Relaxed structures: P63/mmc CuAlO2(10-10) on F-43m GaAs(100)

2 cells of CuAlO2(10-10) on 4 of GaAs(100), with [1-210] along [001]; the film is strained by +0.0% and −0.3% in the plane and +0.1% along its normal. The learned potential PET-MAD placed the film on the substrate, for up to three pairs of terminations. DFT then relaxed up to 6 Å on each side of the interface, with the rest of the substrate held and the rest of the film rigid, and the same atoms of each slab alone.

The interface (32 Al, 32 As, 32 Cu, 32 Ga and 64 O atoms), relaxed in r2SCAN+rVV10:
192
Lattice="3.9949 3.9949 0 -7.9899 7.9899 0 0 0 56" pbc="T T F"
Ga 0.001 -0.001 7.272
Ga -3.994 3.994 7.272
As -0.006 2.286 7.367
As -0.003 5.702 7.367
As -4.001 6.281 7.367
As -3.998 9.697 7.367
Ga 1.994 1.995 8.875
Ga -2.001 5.99 8.875
Ga 1.993 5.991 8.874
Ga -2.002 9.986 8.874
As -2 3.992 10.322
As 1.999 3.991 10.321
As -5.995 7.987 10.322
As -1.996 7.986 10.321
Ga 0 0 11.73
Ga -3.995 3.995 11.73
Ga 0 3.995 11.73
Ga -3.995 7.99 11.73
As 0 1.997 13.142
As -3.995 5.992 13.142
As 0 5.992 13.142
As -3.995 9.987 13.142
Ga -1.998 1.998 14.555
Ga 1.997 1.998 14.555
Ga -5.992 5.992 14.555
Ga -1.998 5.992 14.555
As -1.998 3.995 15.967
As 1.997 3.995 15.967
As -5.992 7.99 15.967
As -1.998 7.99 15.967
Ga 0 0 17.38
Ga -3.995 3.995 17.38
Ga 0 3.995 17.38
Ga -3.995 7.99 17.38
As 0 1.997 18.792
As -3.995 5.992 18.792
As 0 5.992 18.792
As -3.995 9.987 18.792
Ga -1.998 1.998 20.204
Ga 1.998 1.997 20.204
Ga -5.992 5.992 20.204
Ga -1.998 5.992 20.204
As -1.998 3.995 21.617
As 1.997 3.995 21.617
As -5.992 7.99 21.617
As -1.998 7.99 21.617
Ga 0 0 23.005
Ga -0.009 4.061 23.018
Ga -3.987 7.924 23.018
Ga -3.995 3.995 23.079
As -0.065 2.042 24.345
As -3.931 9.943 24.344
As -3.969 5.984 24.537
As -0.027 6.001 24.537
Ga 1.997 1.998 25.589
Ga -1.97 2.037 25.901
Ga -2.026 9.949 25.901
Ga -1.998 5.993 26.058
As 2.345 3.875 27.118
As -6.343 8.111 27.117
As -2.172 3.946 27.558
As -1.826 8.04 27.558
Ga 0.145 3.725 27.842
Ga -4.142 8.26 27.841
Cu 3.993 3.995 28.914
Cu 1.997 1.999 29.589
O 0.601 3.354 29.784
O -4.599 8.633 29.783
O -1.331 1.331 29.882
O -6.662 6.661 29.881
Al -0.949 2.876 30.675
Al 1.15 4.882 30.698
Al -5.148 7.105 30.697
Al -3.049 9.11 30.675
O -0.67 4.669 31.399
O -5.301 5.323 31.448
O 1.303 6.664 31.449
O -3.328 7.318 31.398
Cu -3.996 3.996 31.521
Cu -1.999 5.993 31.48
O -0.315 2.318 32.336
O 1.684 4.287 32.35
O -5.682 7.7 32.349
O -3.683 9.669 32.335
Cu 1.004 1.023 32.379
Cu -5.002 10.964 32.378
Al -0.021 4.008 33.118
Al -5.98 5.984 33.127
Al 1.982 6.004 33.128
Al -3.977 7.979 33.117
O -1.689 3.685 33.937
Cu -2.998 4.997 33.925
O 0.309 5.677 33.936
O -4.307 6.31 33.935
Cu -1 6.991 33.925
O -2.309 8.303 33.936
Cu -0.002 0.001 34.765
Cu 1.996 1.999 34.77
O 0.674 3.316 34.766
O 2.673 5.315 34.764
O -6.671 6.673 34.763
O -4.673 8.671 34.765
Al -1.001 2.997 35.583
Al 0.997 4.995 35.583
Al -4.996 6.992 35.581
Al -2.998 8.99 35.581
O -2.68 2.687 36.401
Cu -3.996 3.998 36.401
O -0.682 4.685 36.401
Cu -1.998 5.996 36.401
O -3.316 7.304 36.401
O -1.318 9.302 36.401
Cu 0.998 1.002 37.22
O -0.319 2.311 37.22
Cu 2.996 2.999 37.22
O 1.679 4.308 37.22
O -5.676 7.68 37.219
O -3.678 9.678 37.219
Al -0.002 3.996 38.038
Al -5.994 5.994 38.037
Al 1.995 5.993 38.038
Al -3.997 7.991 38.037
O -1.681 3.686 38.857
Cu -2.997 4.997 38.857
O 0.316 5.683 38.857
O -4.314 6.305 38.857
Cu -0.999 6.994 38.857
O -2.317 8.303 38.857
Cu -0.001 0.003 39.676
Cu 1.997 2 39.676
O 0.68 3.309 39.676
O 2.677 5.307 39.676
O -6.674 6.682 39.675
O -4.677 8.679 39.675
Al -1.001 2.997 40.494
Al 0.997 4.995 40.494
Al -4.996 6.992 40.493
Al -2.998 8.99 40.493
O -2.68 2.687 41.313
Cu -3.996 3.998 41.313
O -0.682 4.685 41.313
Cu -1.998 5.996 41.313
O -3.316 7.304 41.313
O -1.318 9.302 41.313
Cu 0.998 1.002 42.131
O -0.319 2.311 42.132
Cu 2.996 2.999 42.131
O 1.679 4.308 42.132
O -5.676 7.68 42.13
O -3.678 9.678 42.13
Al -5.994 5.994 42.949
Al -3.997 7.991 42.949
Al -0.002 3.996 42.95
Al 1.995 5.993 42.95
O -1.677 3.674 43.767
Cu -2.996 4.997 43.77
O 0.321 5.672 43.767
O -4.319 6.316 43.767
Cu -0.999 6.994 43.77
O -2.322 8.313 43.767
Cu 0 0.004 44.61
O -1.308 1.308 44.6
Cu 1.998 2.001 44.61
O 0.69 3.305 44.6
O -6.684 6.686 44.599
O -4.687 8.683 44.599
Al -0.985 2.982 45.413
Al 1.012 4.979 45.413
Al -5.012 7.009 45.412
Al -3.015 9.006 45.412
O -2.684 2.684 46.173
Cu -3.996 3.998 46.175
O -0.687 4.681 46.173
Cu -1.999 5.995 46.175
O -3.313 7.306 46.171
O -1.316 9.304 46.171
Cu 0.996 1.001 47.048
Cu 2.994 2.998 47.048
O -5.668 7.665 47.149
O -3.671 9.662 47.149
O -0.33 2.325 47.151
O 1.668 4.322 47.151
Al -0.15 4.143 47.861
Al 1.848 6.14 47.861
Al -3.852 7.844 47.86
Al -1.854 9.842 47.86
O -1.685 3.681 48.681
Cu -2.998 4.997 48.709
O 0.312 5.678 48.681
O -4.315 6.309 48.679
Cu -1.001 6.994 48.709
O -2.317 8.307 48.679

The strained slab of P63/mmc CuAlO2(10-10) alone (32 Al, 32 Cu and 64 O atoms), relaxed in r2SCAN+rVV10:
128
Lattice="3.9949 3.9949 0 -7.9899 7.9899 0 0 0 32" pbc="T T F"
Cu -0.002 0.002 6.591
O -1.317 1.317 6.593
Cu 1.996 2 6.591
O 0.68 3.314 6.593
O -6.677 6.677 6.593
O -4.68 8.674 6.593
Al -0.852 2.849 7.416
Al 1.146 4.847 7.416
Al -5.144 7.142 7.416
Al -3.147 9.139 7.415
O -2.673 2.673 8.123
O -0.675 4.671 8.124
O -5.321 5.32 8.123
O -3.323 7.318 8.123
Cu -3.997 3.997 8.239
Cu -1.999 5.994 8.239
Cu 0.997 1.001 9.095
O -0.316 2.314 9.095
Cu 2.995 2.998 9.095
O 1.681 4.311 9.095
O -5.68 7.677 9.094
O -3.682 9.674 9.094
Al -2.017 2.017 9.854
Al -0.02 4.015 9.854
Al -5.976 5.976 9.853
Al -3.978 7.973 9.853
O -1.691 3.689 10.666
Cu -2.997 4.996 10.665
O 0.306 5.687 10.666
O -4.304 6.301 10.666
Cu -1 6.993 10.665
O -2.307 8.299 10.666
Cu -0.001 0.002 11.497
O -1.324 1.324 11.499
Cu 1.996 2 11.497
O 0.673 3.321 11.499
O -6.669 6.67 11.498
O -4.672 8.667 11.498
Al -1.001 2.998 12.318
Al 0.997 4.995 12.318
Al -4.995 6.993 12.316
Al -2.998 8.991 12.316
O -2.68 2.688 13.136
Cu -3.995 3.999 13.136
O -0.682 4.685 13.136
Cu -1.998 5.996 13.136
O -3.316 7.305 13.136
O -1.318 9.302 13.136
Cu 0.998 1.002 13.955
O -0.319 2.311 13.955
Cu 2.996 3 13.955
O 1.679 4.309 13.955
O -5.676 7.681 13.954
O -3.678 9.678 13.954
Al -1.999 1.999 14.774
Al -0.002 3.997 14.774
Al -5.994 5.994 14.772
Al -3.997 7.992 14.772
O -1.681 3.686 15.592
Cu -2.997 4.997 15.592
O 0.316 5.684 15.592
O -4.314 6.306 15.592
Cu -0.999 6.995 15.592
O -2.317 8.303 15.592
Cu 0 0.003 16.41
Cu 1.997 2.001 16.41
O 0.68 3.31 16.411
O 2.677 5.307 16.411
O -6.674 6.682 16.41
O -4.677 8.68 16.41
Al -1.001 2.998 17.229
Al 0.997 4.995 17.229
Al -4.995 6.993 17.228
Al -2.998 8.991 17.228
O -2.68 2.688 18.048
Cu -3.995 3.999 18.048
O -0.682 4.685 18.048
Cu -1.998 5.996 18.048
O -3.316 7.305 18.048
O -1.318 9.302 18.048
Cu 0.998 1.002 18.866
O -0.319 2.311 18.867
Cu 2.996 3 18.866
O 1.679 4.309 18.867
O -5.676 7.681 18.865
O -3.678 9.678 18.865
Al -1.999 1.999 19.685
Al -0.002 3.997 19.685
Al -5.994 5.994 19.684
Al -3.997 7.992 19.684
O -1.677 3.675 20.502
Cu -2.996 4.997 20.505
O 0.321 5.672 20.502
O -4.319 6.316 20.502
Cu -0.999 6.995 20.505
O -2.322 8.313 20.502
Cu 0 0.004 21.345
O -1.308 1.308 21.335
Cu 1.998 2.002 21.345
O 0.69 3.306 21.335
O -6.684 6.686 21.334
O -4.687 8.684 21.334
Al -0.985 2.982 22.148
Al 1.012 4.98 22.148
Al -5.012 7.009 22.147
Al -3.015 9.007 22.147
O -2.684 2.684 22.908
Cu -3.996 3.998 22.91
O -0.687 4.682 22.908
Cu -1.999 5.996 22.91
O -3.313 7.307 22.907
O -1.315 9.304 22.907
Cu 0.996 1.001 23.783
Cu 2.994 2.999 23.783
O -0.33 2.325 23.886
O 1.668 4.323 23.886
O -5.668 7.665 23.884
O -3.671 9.663 23.884
Al -0.15 4.143 24.596
Al 1.848 6.141 24.596
Al -3.852 7.845 24.595
Al -1.854 9.842 24.595
O -1.685 3.681 25.416
Cu -2.998 4.997 25.443
O 0.312 5.679 25.416
O -4.315 6.31 25.414
Cu -1.001 6.995 25.443
O -2.317 8.307 25.414

The interface (32 Al, 32 As, 32 Cu, 32 Ga and 64 O atoms), relaxed in r2SCAN+rVV10:
192
Lattice="3.9949 3.9949 0 -7.9899 7.9899 0 0 0 56" pbc="T T F"
As 0.002 5.972 6.708
As -3.993 9.967 6.708
Ga -1.498 5.989 8.493
Ga 1.494 5.989 8.5
Ga -5.493 9.984 8.493
Ga -2.501 9.984 8.5
As -1.999 3.994 9.82
As 1.998 3.991 9.821
As -5.993 7.989 9.82
As -1.997 7.986 9.821
Ga 0 0.022 11.253
Ga -3.995 4.017 11.253
Ga -0.001 3.974 11.252
Ga -3.996 7.969 11.252
As 0 1.997 12.668
As -3.995 5.992 12.668
As 0 5.992 12.668
As -3.995 9.987 12.668
Ga -1.998 1.998 14.08
Ga 1.997 1.998 14.08
Ga -5.992 5.992 14.08
Ga -1.998 5.992 14.08
As -1.998 3.995 15.492
As 1.997 3.995 15.492
As -5.992 7.99 15.492
As -1.998 7.99 15.492
Ga 0 0 16.905
Ga -3.995 3.995 16.905
Ga 0 3.995 16.905
Ga -3.995 7.99 16.905
As 0 1.997 18.317
As -3.995 5.992 18.317
As 0 5.992 18.317
As -3.995 9.987 18.317
Ga -1.998 1.998 19.73
Ga 1.998 1.997 19.73
Ga -5.992 5.992 19.73
Ga -1.998 5.992 19.73
As -1.998 3.995 21.142
As 1.997 3.995 21.142
As -5.992 7.99 21.142
As -1.998 7.99 21.142
Ga 0 0 22.555
Ga -3.995 3.995 22.555
Ga 0 3.995 22.555
Ga -3.995 7.99 22.555
As -0.118 2.003 23.927
As -3.96 9.984 23.945
As -3.942 5.998 24.011
As 0 5.983 23.981
Ga 1.925 2.035 25.171
Ga -1.966 9.894 25.408
Ga -1.922 5.964 25.48
Ga 1.936 6.016 25.467
As -5.834 8.093 26.596
As 1.992 3.899 26.719
As -1.78 7.961 26.89
As -1.972 3.978 27.003
Ga 0.109 3.107 28.014
Ga -4.19 10.848 28.04
Ga -3.861 8.382 28.061
Ga -3.902 4.657 28.409
As -7.029 8.846 28.639
As -4.623 6.668 29.538
O -3.473 3.834 30.245
Cu -2.109 2.547 30.401
Cu -0.07 4.518 30.372
O -1.373 5.815 30.428
O 1.26 3.251 30.465
O -0.8 1.284 30.578
Al -3.033 5.523 31.179
Al 0.882 1.609 31.252
Al 2.835 3.656 31.302
Al -0.935 7.338 31.307
O -7.348 7.816 31.946
O -5.335 9.833 31.936
Cu -6.012 6.461 31.959
Cu -3.997 8.505 32.038
O -4.698 5.075 32.066
O -2.659 7.18 32.078
O -2.33 4.775 32.847
O 0.326 2.167 32.945
Cu -1.01 3.473 32.92
O -0.289 6.74 32.918
O 2.311 4.154 32.979
Cu 1.011 5.455 32.991
Al 0.039 0.447 33.7
Al 2.028 2.441 33.707
Al -3.987 4.453 33.701
Al -1.999 6.443 33.706
O -3.659 6.118 34.528
Cu -4.967 7.43 34.494
O -1.656 8.111 34.536
O -6.272 8.747 34.491
Cu -2.961 9.43 34.489
O -4.275 10.743 34.497
O -3.279 3.75 35.337
O -1.289 5.742 35.336
O -0.64 1.117 35.352
Cu -1.957 2.438 35.354
O 1.354 3.112 35.356
Cu 0.029 4.425 35.355
Al 1.035 1.431 36.161
Al 3.033 3.429 36.161
Al -2.96 5.426 36.162
Al -0.962 7.423 36.162
O -4.639 5.116 36.981
Cu -5.954 6.427 36.981
O -2.641 7.113 36.981
O -7.272 7.736 36.981
Cu -3.957 8.424 36.981
O -5.275 9.733 36.981
O 0.355 2.119 37.798
Cu -0.961 3.43 37.799
O 2.353 4.117 37.798
O -2.278 4.74 37.799
Cu 1.037 5.428 37.799
O -0.28 6.737 37.799
Al 0.037 0.433 38.617
Al 2.034 2.43 38.617
Al -3.958 4.427 38.618
Al -1.961 6.425 38.618
O -3.64 6.115 39.437
Cu -4.956 7.426 39.437
O -1.643 8.112 39.437
O -6.273 8.734 39.437
Cu -2.958 9.423 39.437
O -4.276 10.732 39.437
O -0.643 1.121 40.254
Cu -1.959 2.432 40.255
O 1.354 3.118 40.254
O -3.277 3.741 40.255
Cu 0.038 4.429 40.255
O -1.279 5.738 40.255
Al 1.035 1.431 41.073
Al 3.033 3.429 41.073
Al -2.96 5.426 41.074
Al -0.962 7.423 41.074
O -4.639 5.116 41.892
Cu -5.954 6.427 41.892
O -2.641 7.113 41.892
O -7.272 7.736 41.893
Cu -3.957 8.424 41.892
O -5.275 9.733 41.893
O 0.355 2.119 42.71
Cu -0.961 3.43 42.711
O 2.353 4.117 42.71
O -2.278 4.74 42.711
Cu 1.037 5.428 42.711
O -0.28 6.737 42.711
Al 0.037 0.433 43.529
Al 2.034 2.43 43.529
Al -3.958 4.427 43.53
Al -1.961 6.425 43.53
O -3.636 6.103 44.346
Cu -4.955 7.426 44.349
O -1.638 8.1 44.346
O -6.278 8.744 44.346
Cu -2.958 9.423 44.349
O -4.281 10.742 44.346
O -0.653 1.124 45.178
Cu -1.959 2.433 45.19
O 1.344 3.122 45.178
O -3.267 3.737 45.18
Cu 0.039 4.43 45.19
O -1.269 5.734 45.18
Al 1.019 1.448 45.992
Al 3.016 3.445 45.992
Al -2.944 5.411 45.993
Al -0.947 7.408 45.993
O -4.643 5.113 46.752
Cu -5.955 6.427 46.755
O -2.646 7.11 46.752
O -7.269 7.738 46.751
Cu -3.958 8.424 46.755
O -5.272 9.735 46.751
Cu -0.963 3.429 47.628
Cu 1.035 5.427 47.628
O 0.363 2.104 47.728
O 2.36 4.101 47.728
O -2.289 4.754 47.731
O -0.291 6.751 47.731
Al 0.182 0.286 48.439
Al 2.179 2.283 48.439
Al -4.106 4.574 48.44
Al -2.109 6.572 48.44
O -3.644 6.11 49.261
Cu -4.958 7.426 49.288
O -1.647 8.107 49.261
O -6.274 8.738 49.259
Cu -2.96 9.423 49.288
O -4.276 10.736 49.259
